Relaxed structures from a DFT study of the asymmetric 43.1° grain boundary (3 -15 5)/(13 -9 3) (Σ37) in CsCl-type NiAl

They can include metastable forms and reference structures, such as a clean host or a free molecule. Learned potentials proposed many of the starting structures, and made any amorphous part.

A form of the boundary (175 Al and 175 Ni atoms), relaxed in r2SCAN:
350
Lattice="9.056 0 -0.0022 -0.9056 14.5743 -0.0016 3.3404 0.4731 31.9377" pbc="T T T"
Al 0 0 0
Ni 0.886 10.17 0.101
Al 2.714 5.805 0.203
Ni 4.531 1.415 0.274
Al 5.436 11.577 0.33
Ni 7.263 7.207 0.453
Al 0.01 2.814 0.552
Ni 0.898 12.978 0.62
Al 2.712 8.6 0.713
Ni 4.541 4.238 0.826
Al 5.445 14.398 0.88
Ni 7.25 10.009 0.966
Al 0.009 5.637 1.089
Ni 1.825 1.234 1.188
Al 2.719 11.396 1.221
Ni 4.55 7.048 1.341
Al 6.359 2.645 1.415
Ni 7.242 12.805 1.515
Al -0.001 8.441 1.623
Ni 1.814 4.064 1.742
Al 2.728 14.216 1.749
Ni 4.547 9.833 1.859
Al 6.365 5.475 1.954
Ni 8.155 1.047 2.08
Al -0.013 11.23 2.146
Al 3.629 2.501 2.316
Ni 1.818 6.881 2.284
Ni 4.536 12.638 2.389
Al 6.354 8.293 2.491
Ni 8.163 3.884 2.611
Al -0.007 14.032 2.646
Al 3.642 5.321 2.848
Ni 1.816 9.663 2.779
Ni 5.434 0.887 2.923
Al 6.339 11.072 3.024
Al 0.897 2.319 3.215
Ni 8.155 6.718 3.155
Ni 1.832 12.455 3.252
Ni 5.479 3.717 3.43
Al 3.638 8.112 3.395
Al 6.311 13.859 3.562
Ni 2.74 0.718 3.747
Ni 8.111 9.509 3.716
Al 0.907 5.131 3.761
Al 3.62 10.904 3.885
Ni 5.484 6.594 3.99
Al 7.242 2.144 4.089
Ni 8.119 12.273 4.209
Al 0.901 7.961 4.324
Ni 2.697 3.618 4.378
Al 3.616 13.707 4.424
Ni 9.012 0.525 4.64
Ni 5.438 9.385 4.573
Al 7.249 4.967 4.652
Al 0.892 10.702 4.798
Al 4.526 1.991 4.924
Ni 2.718 6.376 4.906
Ni 5.384 12.064 5.09
Al 7.244 7.778 5.244
Al 0.941 13.556 5.223
Ni 9.03 3.427 5.318
Al 4.612 4.809 5.386
Ni 2.74 9.217 5.421
Ni 6.265 0.408 5.581
Al 1.831 1.789 5.728
Ni 9.035 6.189 5.678
Al 7.245 10.546 5.902
Ni 2.728 11.931 5.948
Ni 6.297 3.233 6.123
Al 4.631 7.692 6.07
Al 7.151 13.302 6.234
Ni 3.602 0.292 6.396
Ni 9.001 8.924 6.444
Al 8.015 1.58 6.698
Ni 0.108 11.904 6.693
Ni 3.616 3.143 6.838
Al 1.677 4.75 6.782
Ni 6.41 6.024 6.751
Al 4.524 10.384 6.764
Al 1.938 7.547 6.987
Ni -0.133 14.615 7.039
Al 4.522 13.236 7.066
Ni 3.736 5.887 7.176
Al 1.679 10.265 7.511
Ni 0.859 2.635 7.623
Al 8.095 4.342 7.559
Al 5.321 1.368 7.755
Ni 8.908 6.668 7.941
Al 1.98 13.18 7.938
Al 5.41 4.107 8.23
Al 7.057 8.174 8.155
Ni 6.399 14.362 8.304
Ni 8.008 10.442 8.412
Al 8.531 12.983 8.737
Al 4.416 7.351 8.897
Ni 1.779 0.594 9.013
Al 2.717 2.794 8.987
Ni 5.27 9.655 9.002
Al 6.101 11.939 8.966
Ni 3.421 5 9.231
Al 8.614 1.788 9.388
Ni 9.762 4.363 9.46
Al 1.666 6.636 9.488
Ni 2.54 8.995 9.471
Al 3.445 11.296 9.513
Ni 4.24 13.596 9.458
Ni 6.204 1.341 9.945
Ni 7.117 3.671 10.006
Al 7.918 5.968 9.96
Ni 8.901 8.29 9.988
Al 0.751 10.638 10.086
Ni 1.665 13.002 10.299
Al 3.688 0.694 10.408
Ni 4.511 3.019 10.556
Ni 6.175 7.618 10.616
Al 7.094 9.854 10.618
Al 5.321 5.295 10.655
Ni 7.964 12.11 10.824
Al 8.904 14.459 11.024
Ni 1.632 2.153 11.07
Al 6.165 13.849 11.089
Ni 3.447 6.827 11.164
Al 4.335 9.139 11.197
Al 2.53 4.46 11.257
Ni 5.275 11.447 11.255
Ni 8.031 1.491 11.692
Al 8.912 3.769 11.676
Ni 9.781 6.086 11.702
Al 1.648 8.412 11.717
Ni 2.55 10.751 11.795
Al 3.516 13.035 11.869
Ni 5.346 0.774 12.154
Al 6.243 3.05 12.209
Ni 7.132 5.402 12.254
Al 8.005 7.685 12.272
Ni 8.896 9.968 12.324
Al 0.744 12.283 12.471
Ni 1.728 14.583 12.603
Al 3.513 2.319 12.728
Ni 4.418 4.622 12.859
Al 5.28 6.944 12.869
Ni 6.171 9.231 12.883
Al 7.061 11.523 12.986
Ni 7.901 13.814 13.078
Al 9.831 1.548 13.29
Ni 1.666 3.831 13.395
Al 2.564 6.189 13.419
Ni 3.457 8.495 13.434
Al 4.366 10.815 13.497
Ni 5.291 13.132 13.531
Al 7.112 0.849 13.811
Ni 8.035 3.138 13.925
Al 8.925 5.463 13.963
Ni 9.814 7.782 13.963
Al 1.655 10.087 14.039
Ni 2.578 12.397 14.116
Al 3.503 14.698 14.276
Ni 5.321 2.439 14.443
Al 6.226 4.744 14.502
Ni 7.112 7.047 14.533
Al 7.997 9.346 14.589
Ni 8.885 11.657 14.665
Al 0.734 13.951 14.773
Ni 2.588 1.663 14.937
Al 3.492 3.995 15.053
Ni 4.386 6.3 15.103
Al 5.271 8.61 15.147
Ni 6.173 10.903 15.199
Al 7.076 13.219 15.307
Ni 8.914 0.947 15.503
Al 9.832 3.256 15.606
Ni 1.673 5.565 15.661
Al 2.563 7.885 15.696
Ni 3.462 10.212 15.739
Al 4.38 12.504 15.796
Ni 5.289 14.809 15.968
Al 7.103 2.54 16.142
Ni 8.021 4.831 16.199
Al 8.92 7.158 16.243
Ni 9.81 9.478 16.277
Al 1.651 11.787 16.333
Ni 2.569 14.096 16.436
Al 4.407 1.825 16.632
Ni 5.31 4.141 16.739
Al 6.212 6.433 16.792
Ni 7.097 8.743 16.835
Al 7.991 11.048 16.886
Ni 8.895 13.38 17.002
Al 10.749 1.092 17.165
Ni 2.598 3.386 17.273
Al 3.486 5.698 17.35
Ni 4.371 7.997 17.405
Al 5.257 10.299 17.437
Ni 6.162 12.604 17.496
Al 7.98 0.345 17.662
Ni 8.905 2.646 17.823
Al 9.828 4.957 17.899
Ni 1.669 7.262 17.975
Al 2.558 9.581 17.975
Ni 3.448 11.905 18.013
Al 4.371 14.194 18.127
Ni 6.192 1.911 18.407
Al 7.117 4.229 18.442
Ni 8.026 6.548 18.504
Al 8.919 8.854 18.519
Ni 9.817 11.213 18.544
Al 1.652 13.495 18.649
Ni 3.582 1.23 18.86
Al 4.422 3.52 18.953
Ni 5.312 5.813 19.055
Al 6.203 8.099 19.07
Ni 7.065 10.421 19.08
Al 7.97 12.724 19.211
Ni 9.755 0.46 19.335
Al 10.739 2.76 19.467
Ni 2.587 5.076 19.615
Al 3.478 7.358 19.667
Ni 4.351 9.642 19.684
Al 5.24 11.993 19.73
Ni 6.137 14.269 19.785
Al 7.967 2.008 20.07
Ni 8.933 4.292 20.143
Al 9.835 6.631 20.221
Ni 1.702 8.957 20.236
Ni 3.452 13.553 20.247
Al 2.571 11.274 20.263
Ni 6.208 3.596 20.684
Al 7.148 5.904 20.742
Al 8.953 10.583 20.681
Al 5.318 1.194 20.849
Ni 8.036 8.216 20.774
Al 2.579 0.584 20.914
Ni 9.851 12.891 20.869
Ni 3.519 2.934 21.114
Al 4.389 5.19 21.321
Ni 5.308 7.426 21.322
Al 6.162 9.748 21.283
Ni 6.972 12.024 21.383
Al 7.795 14.349 21.531
Ni 9.818 2.041 21.64
Al 10.732 4.405 21.852
Ni 4.366 11.372 21.932
Ni 2.582 6.753 21.951
Al 3.565 9.076 21.978
Ni 5.279 13.703 21.994
Al 8.038 3.747 22.425
Ni 7.243 1.448 22.48
Ni 8.943 6.048 22.468
Al 9.817 8.407 22.451
Ni 1.721 10.68 22.478
Al 2.869 13.256 22.55
Ni 8.062 10.043 22.707
Ni 6.213 5.388 22.937
Ni 9.704 14.449 22.926
Al 5.382 3.104 22.972
Al 7.067 7.693 23.042
Al 8.766 12.249 22.951
Al 2.952 2.061 23.201
Ni 3.475 4.601 23.527
Ni 5.084 0.681 23.635
Al 6.073 10.936 23.709
Al 4.426 6.87 23.784
Al 9.503 1.863 24.001
Ni 2.575 8.376 23.998
Al 6.162 13.675 24.183
Ni 10.624 12.409 24.315
Al 9.804 4.778 24.427
Al 3.388 10.701 24.38
Ni 7.747 9.156 24.762
Ni 11.616 0.428 24.899
Al 6.961 1.808 24.872
Al 9.545 7.496 24.952
Ni 7.867 11.9 25.101
Ni 11.375 3.139 25.246
Al 6.959 4.659 25.174
Ni 5.073 9.019 25.187
Al 9.806 10.293 25.156
Al 3.468 13.463 25.241
Ni 2.482 6.119 25.495
Ni 7.881 14.752 25.542
Al 4.332 1.741 25.705
Ni 5.186 11.811 25.815
Al 6.852 7.352 25.869
Ni 8.755 3.112 25.991
Al 4.238 4.497 26.036
Al 9.652 13.254 26.21
Ni 2.448 8.855 26.26
Ni 5.218 14.635 26.358
Ni 8.743 5.827 26.518
Al 6.871 10.235 26.553
Ni 2.453 11.616 26.62
Al 10.542 1.488 26.715
Al 4.239 7.265 26.695
Ni 6.099 2.979 26.848
Ni 8.765 8.667 27.033
Al 6.957 13.052 27.015
Al 10.591 4.342 27.14
Al 4.234 10.076 27.286
Ni 2.471 14.518 27.299
Ni 6.045 5.659 27.366
Al 7.867 1.336 27.514
Al 10.582 7.083 27.614
Ni 8.786 11.425 27.561
Ni 3.364 2.771 27.73
Al 4.241 12.9 27.849
Ni 5.999 8.45 27.948
Al 7.863 4.14 28.053
Ni 3.372 5.534 28.222
Al 10.577 9.912 28.177
Ni 8.743 14.326 28.192
Al 5.172 1.184 28.376
Al 7.845 6.931 28.544
Ni 6.004 11.326 28.509
Ni 9.651 2.588 28.686
Al 10.586 12.724 28.724
Ni 3.328 8.325 28.784
Al 5.144 3.971 28.914
Ni 6.049 14.156 29.015
Al 7.841 9.722 29.091
Ni 9.667 5.38 29.16
Al 11.49 1.012 29.293
Ni 3.32 11.159 29.328
Al 5.129 6.751 29.447
Ni 6.947 2.406 29.55
Al 7.854 12.542 29.623
Ni 9.665 8.162 29.655
Al 11.496 3.814 29.793
Ni 3.328 13.997 29.859
Al 5.118 9.569 29.984
Ni 6.936 5.21 30.079
Al 8.755 0.827 30.19
Ni 9.669 10.979 30.196
Al 11.484 6.602 30.315
Ni 4.241 2.239 30.424
Al 5.124 12.398 30.524
Ni 6.933 7.995 30.598
Al 8.764 3.648 30.718
Al 11.474 9.406 30.85
Ni 9.658 13.81 30.75
Ni 4.233 5.034 30.973
Al 6.038 0.645 31.059
Ni 6.942 10.806 31.113
Al 8.771 6.444 31.226
Ni 10.585 2.066 31.319
Al 11.473 12.229 31.386
Ni 4.22 7.836 31.485
Al 6.047 3.466 31.609
Al 8.769 9.238 31.735
Ni 6.952 13.628 31.664
Ni 10.597 4.873 31.837
